Relaxed surfaces of Ti2Sn (P63/mmc)

Miller indices refer to the conventional cell with roughly a = 4.7 Å, c = 5.7 Å. A slab's termination, or an adsorbate's site, needn't be the most stable one. Unless it was free, the lattice is the bulk crystal's, which may come from another functional.

A (11-20) slab (8 Sn and 16 Ti atoms), relaxed in RPBE:
24
Lattice="5.7 0 0 0 8.2991 0 0 0 21.8873" pbc="T T F"
Sn 4.275 2.559 6.986
Sn 1.425 5.74 6.986
Ti 1.425 2.927 7.431
Ti 4.275 5.372 7.431
Ti 0 0 7.583
Ti 2.85 0 7.583
Ti 0 4.15 9.617
Ti 2.85 4.15 9.617
Ti 4.275 1.405 9.652
Ti 1.425 6.894 9.652
Sn 1.425 1.406 9.795
Sn 4.275 6.893 9.795
Sn 4.275 2.743 12.092
Sn 1.425 5.556 12.092
Ti 1.425 2.745 12.236
Ti 4.275 5.554 12.236
Ti 0 0 12.27
Ti 2.85 0 12.27
Ti 0 4.15 14.305
Ti 2.85 4.15 14.305
Ti 4.275 1.223 14.456
Ti 1.425 7.076 14.456
Sn 1.425 1.59 14.901
Sn 4.275 6.709 14.901

A (11-20) slab with Cl added as an adsorbate (1 Cl, 8 Sn and 16 Ti atoms), relaxed in RPBE with the first 12 atoms held:
25
Lattice="5.7 0 0 0 8.2991 0 0 0 21.8873" pbc="T T F"
Sn 4.275 2.559 5.736
Sn 1.425 5.74 5.736
Ti 1.425 2.927 6.181
Ti 4.275 5.372 6.181
Ti 0 0 6.333
Ti 2.85 0 6.333
Ti 4.275 1.405 8.402
Ti 0 4.15 8.367
Ti 2.85 4.15 8.367
Ti 1.425 6.894 8.402
Sn 1.425 1.406 8.545
Sn 4.275 6.893 8.545
Sn 4.275 2.742 10.822
Sn 1.425 5.555 10.857
Ti 2.855 0.011 10.995
Ti 5.695 0.011 10.995
Ti 1.426 2.743 10.995
Ti 4.274 5.532 10.962
Ti 2.907 4.081 13.076
Ti 5.644 4.081 13.076
Ti 4.275 1.328 13.21
Ti 1.425 7.087 13.255
Sn 4.274 6.84 13.445
Sn 1.425 1.557 13.628
Cl 1.423 5.062 14.871

A (11-20) slab with OH added as an adsorbate (1 H, 1 O, 8 Sn and 16 Ti atoms), relaxed in RPBE with the first 12 atoms held:
26
Lattice="5.7 0 0 0 8.2991 0 0 0 21.8873" pbc="T T F"
Sn 4.275 2.559 5.736
Sn 1.425 5.74 5.736
Ti 1.425 2.927 6.181
Ti 4.275 5.372 6.181
Ti 0 0 6.333
Ti 2.85 0 6.333
Ti 4.275 1.405 8.402
Ti 0 4.15 8.367
Ti 2.85 4.15 8.367
Ti 1.425 6.894 8.402
Sn 1.425 1.406 8.545
Sn 4.275 6.893 8.545
Sn 4.275 2.738 10.826
Sn 1.425 5.543 10.824
Ti 2.853 0 11.012
Ti 5.697 0 11.012
Ti 1.425 2.728 11.017
Ti 4.275 5.535 10.972
Ti 2.893 4.087 13.058
Ti 5.658 4.087 13.058
Ti 4.275 1.346 13.232
Ti 1.425 7.029 13.246
Sn 4.275 6.852 13.46
Sn 1.425 1.537 13.658
O 1.425 5.068 14.269
H 1.425 5.006 15.238
